Relaxed structures from a DFT study of these cases:
- butanoic acid adsorbed on amorphous SiO2 with 4.1 OH per nm²
- the reaction OH* + nPrCOOH → C4H7O2* + H2O (nPrCOOH = butanoic acid) on amorphous SiO2 with 4.1 OH per nm²
- the reaction nPrCOOH → C4H7O2* + H* (by O-H scission, opening one of the surface's Si-O bonds; nPrCOOH = butanoic acid) on amorphous SiO2 with 4.1 OH per nm²

They can include metastable forms and reference structures, such as a clean host or a free molecule. Learned potentials proposed many of the starting structures, and made any amorphous part.

A slab (C4H18O61Si29), relaxed in r2SCAN+rVV10 with the first 34 atoms held:
112
Lattice="12.0481 0 0 -0.1842 12.0409 0 0 0 30" pbc="T T F"
H 6.495 8.504 6
H 1.397 2.37 6.221
H 5.891 4.253 6.189
H 11.44 11.547 6.236
O 0.269 11.59 6.618
O 0.771 2.226 6.933
O 8.161 3.645 7.092
H 10.634 4.226 7.212
Si 6.606 3.958 7.436
Si 6.571 8.685 7.449
Si 0.771 0.764 7.654
O 7.192 10.182 7.744
H 2.94 4.14 7.884
Si 9.444 3.98 8.027
O 5.941 2.668 8.148
O 7.549 7.546 8.092
O 5.076 8.57 8.086
O 2.237 0.405 8.21
O 6.488 5.182 8.481
O 9.145 0.083 8.704
O 11.695 0.874 8.784
O 9.067 5.368 8.81
O 3.884 10.753 8.875
O 9.703 2.679 8.951
Si 7.654 6.183 8.968
Si 7.948 10.878 9
Si 3.326 0.06 9.346
Si 10.2 1.178 9.301
Si 4.285 9.267 9.312
O 8.806 9.659 9.647
O 2.968 8.441 9.835
O 6.863 11.426 10.101
O 5.329 9.28 10.562
O 2.308 11.819 10.685
Si 3.017 4.295 9.331
O 3.011 5.891 9.457
O 4.47 1.166 9.658
Si 5.365 2.514 9.668
O 4.388 3.75 9.988
O 1.814 3.592 10.162
O 7.321 6.414 10.536
Si 2.852 7.019 10.571
O 6.53 2.618 10.806
O 10.346 1.096 10.902
Si 9.195 9.473 11.22
O 1.408 6.775 11.278
O 11.73 3.28 11.544
O 10.674 9.994 11.532
O 4.135 7.027 11.575
Si 1.299 3.304 11.673
O 8.999 7.957 11.712
Si 7.103 11.492 11.705
O 9.039 3.184 11.773
Si 10.45 2.37 11.903
Si 4.962 8.4 11.912
O 7.963 0.863 12.047
Si 7.606 2.436 12.008
Si 7.655 7.079 11.964
Si 2.003 0.269 12.143
O 8.17 10.359 12.104
O 1.94 1.907 12.227
O 0.322 11.78 12.348
O 6.409 7.994 12.489
O 1.685 4.563 12.658
Si 1.173 6.117 12.747
O 5.857 11.328 12.722
Si 11.429 10.582 12.839
O 3.978 9.25 12.859
O 7.94 6.046 13.168
O 2.775 11.601 13.242
O 10.722 1.835 13.397
O 11.709 6.134 13.354
O 0.225 9.319 13.39
O 7.12 2.775 13.514
O 1.957 7.165 13.718
O 10.345 11.241 13.89
Si 3.368 10.27 13.964
Si 1.177 8.452 14.381
Si 5.944 11.286 14.374
Si 10.266 0.71 14.454
H 8.009 10.416 14.491
Si 8.237 6.455 14.726
O 8.737 0.988 14.836
Si 11.197 6.606 14.844
O 9.703 7.178 14.755
O 6.214 0.741 14.938
H 2.918 1.652 14.897
Si 7.354 1.879 14.875
O 2.311 9.462 14.893
O 7.128 10.277 14.858
O 4.569 10.688 14.942
H 3.404 3.346 14.988
H 7.02 8.328 15.131
O 0.797 11.958 15.339
O 7.11 7.392 15.368
O 0.158 7.746 15.436
H 0.986 3.207 15.451
C 3.02 2.505 15.568
O 8.35 5.101 15.624
O 11.129 1.013 15.829
H 9.25 4.925 15.941
O 11.112 5.325 15.854
C 0.404 0.754 15.988
H 7.501 3.721 16.073
H 11.905 4.834 16.085
O 7.234 2.786 16.18
C 1.69 2.857 16.22
H 3.765 2.246 16.322
H 1.834 3.676 16.932
C 1.047 1.673 16.98
H 1.823 1.128 17.518
H 0.295 2.028 17.684

A slab (H12O60Si29), relaxed in r2SCAN+rVV10 with the first 34 atoms held:
101
Lattice="12.0481 0 0 -0.1842 12.0409 0 0 0 30" pbc="T T F"
H 6.495 8.504 6
H 1.397 2.37 6.221
H 5.891 4.253 6.189
H 11.44 11.547 6.236
O 0.269 11.59 6.618
O 0.771 2.226 6.933
O 8.161 3.645 7.092
H 10.634 4.226 7.212
Si 6.606 3.958 7.436
Si 6.571 8.685 7.449
Si 0.771 0.764 7.654
O 7.192 10.182 7.744
H 2.94 4.14 7.884
Si 9.444 3.98 8.027
O 5.941 2.668 8.148
O 7.549 7.546 8.092
O 5.076 8.57 8.086
O 2.237 0.405 8.21
O 6.488 5.182 8.481
O 9.145 0.083 8.704
O 11.695 0.874 8.784
O 9.067 5.368 8.81
O 3.884 10.753 8.875
O 9.703 2.679 8.951
Si 7.654 6.183 8.968
Si 7.948 10.878 9
Si 3.326 0.06 9.346
Si 10.2 1.178 9.301
Si 4.285 9.267 9.312
O 8.806 9.659 9.647
O 2.968 8.441 9.835
O 6.863 11.426 10.101
O 5.329 9.28 10.562
O 2.308 11.819 10.685
Si 3.019 4.299 9.332
O 3.025 5.894 9.466
O 4.476 1.161 9.662
Si 5.367 2.513 9.666
O 4.387 3.743 9.992
O 1.808 3.603 10.157
O 7.308 6.46 10.518
Si 2.853 7.023 10.579
O 6.556 2.624 10.784
O 10.334 1.075 10.901
Si 9.193 9.481 11.218
O 1.409 6.789 11.281
O 11.738 3.248 11.548
O 10.67 10.024 11.495
O 4.135 7.037 11.587
Si 1.309 3.316 11.675
O 9.004 7.969 11.734
Si 7.09 11.487 11.708
Si 10.483 2.317 11.926
O 9.065 3.158 11.852
Si 4.965 8.407 11.923
O 7.958 0.855 12.049
Si 7.598 2.421 12.008
Si 7.657 7.093 11.956
Si 2.008 0.29 12.139
O 8.157 10.352 12.106
O 1.973 1.925 12.214
O 0.315 11.828 12.35
O 6.404 7.971 12.521
O 1.679 4.582 12.648
O 5.846 11.335 12.724
Si 1.16 6.132 12.751
Si 11.418 10.613 12.803
O 3.982 9.263 12.869
O 7.958 5.953 13.044
O 11.689 6.163 13.331
O 0.247 9.368 13.334
O 2.746 11.617 13.264
O 10.748 1.804 13.42
O 7.079 2.793 13.494
H 9.323 3.845 13.664
O 1.929 7.191 13.729
O 10.346 11.247 13.865
Si 3.366 10.286 13.969
H 7.94 10.285 14.346
Si 1.141 8.487 14.365
Si 5.947 11.311 14.385
Si 10.27 0.696 14.506
O 9.342 4.276 14.531
Si 8.583 5.715 14.514
O 8.736 1.065 14.836
O 6.205 0.778 14.929
Si 7.341 1.919 14.876
Si 11.28 6.526 14.898
O 9.685 6.85 14.881
O 2.277 9.502 14.889
O 7.142 10.346 14.879
O 4.559 10.72 14.946
O 0.074 7.832 15.397
H 11.197 4.498 15.718
O 7.436 5.614 15.659
O 11.186 0.759 15.833
O 11.672 5.317 15.894
H 6.951 6.391 15.944
H 7.238 3.802 16.1
O 7.222 2.838 16.176
H 10.889 1.289 16.574

A slab (C4H20O62Si29), relaxed in r2SCAN+rVV10 with the first 34 atoms held:
115
Lattice="12.0481 0 0 -0.1842 12.0409 0 0 0 30" pbc="T T F"
H 6.495 8.504 6
H 1.397 2.37 6.221
H 5.891 4.253 6.189
H 11.44 11.547 6.236
O 0.269 11.59 6.618
O 0.771 2.226 6.933
O 8.161 3.645 7.092
H 10.634 4.226 7.212
Si 6.606 3.958 7.436
Si 6.571 8.685 7.449
Si 0.771 0.764 7.654
O 7.192 10.182 7.744
H 2.94 4.14 7.884
Si 9.444 3.98 8.027
O 5.941 2.668 8.148
O 7.549 7.546 8.092
O 5.076 8.57 8.086
O 2.237 0.405 8.21
O 6.488 5.182 8.481
O 9.145 0.083 8.704
O 11.695 0.874 8.784
O 9.067 5.368 8.81
O 3.884 10.753 8.875
O 9.703 2.679 8.951
Si 7.654 6.183 8.968
Si 7.948 10.878 9
Si 3.326 0.06 9.346
Si 10.2 1.178 9.301
Si 4.285 9.267 9.312
O 8.806 9.659 9.647
O 2.968 8.441 9.835
O 6.863 11.426 10.101
O 5.329 9.28 10.562
O 2.308 11.819 10.685
Si 2.998 4.318 9.305
O 3.013 5.912 9.443
O 4.455 1.17 9.645
Si 5.319 2.528 9.638
O 1.765 3.574 10.039
O 4.349 3.758 9.983
O 7.312 6.46 10.515
Si 2.95 7.014 10.597
O 6.496 2.636 10.729
O 10.309 1.143 10.921
Si 9.159 9.518 11.255
O 11.696 3.322 11.394
Si 1.265 3.242 11.539
O 1.637 6.66 11.471
O 4.275 7.03 11.529
O 8.956 3.286 11.616
O 9.032 7.983 11.698
Si 7.063 11.57 11.706
Si 10.376 2.509 11.816
O 10.604 10.032 11.777
Si 7.543 2.529 11.936
Si 7.702 7.085 11.941
Si 5.035 8.412 11.943
Si 1.934 0.254 12.109
O 7.906 0.954 12.069
O 1.898 1.871 12.101
O 8.08 10.379 12.1
H 0.348 8.564 12.177
O 0.217 11.885 12.366
O 6.489 7.999 12.525
O 1.778 4.341 12.599
O 5.79 11.443 12.691
O 1.066 8.741 12.79
Si 1.485 5.896 12.895
O 4.054 9.241 12.919
O 8.077 5.938 12.995
Si 11.095 10.999 13.006
O 2.702 11.609 13.212
O 10.543 2.303 13.417
O 6.982 3.014 13.366
O -0.009 6.059 13.491
O 9.867 11.843 13.623
Si 3.367 10.309 13.934
O 2.593 6.43 13.961
H 3.795 3.273 14.184
H 9.771 3.881 14.158
H 7.767 10.349 14.249
Si 0.776 9.106 14.349
O 11.652 10.217 14.31
Si 5.874 11.533 14.349
Si 10.024 1.179 14.479
Si 8.641 5.835 14.508
O 4.736 6.38 14.539
O 9.856 6.908 14.714
O 6.04 1.027 14.828
Si 7.094 2.254 14.819
O 9.277 4.372 14.83
C 3.604 6.047 14.791
Si 11.437 6.588 14.925
O 2.221 9.616 14.852
O 7.183 10.762 14.892
O 4.525 10.85 14.91
O 8.557 1.559 14.982
H 2.848 2.003 14.953
C 3.382 2.936 15.14
H 1.58 4.134 15.122
H 6.541 6.237 15.237
O 0.236 7.915 15.291
O 7.432 6.018 15.567
O 11.108 1.207 15.675
C 2.458 3.977 15.75
H 4.216 2.72 15.806
O 6.702 3.235 16.022
H 7.037 4.143 16.021
C 3.156 5.317 16.019
O 11.692 5.543 16.13
H 11.084 4.799 16.176
H 10.966 0.66 16.45
H 2.458 5.984 16.537
H 4.033 5.168 16.65
H 2.071 3.62 16.707
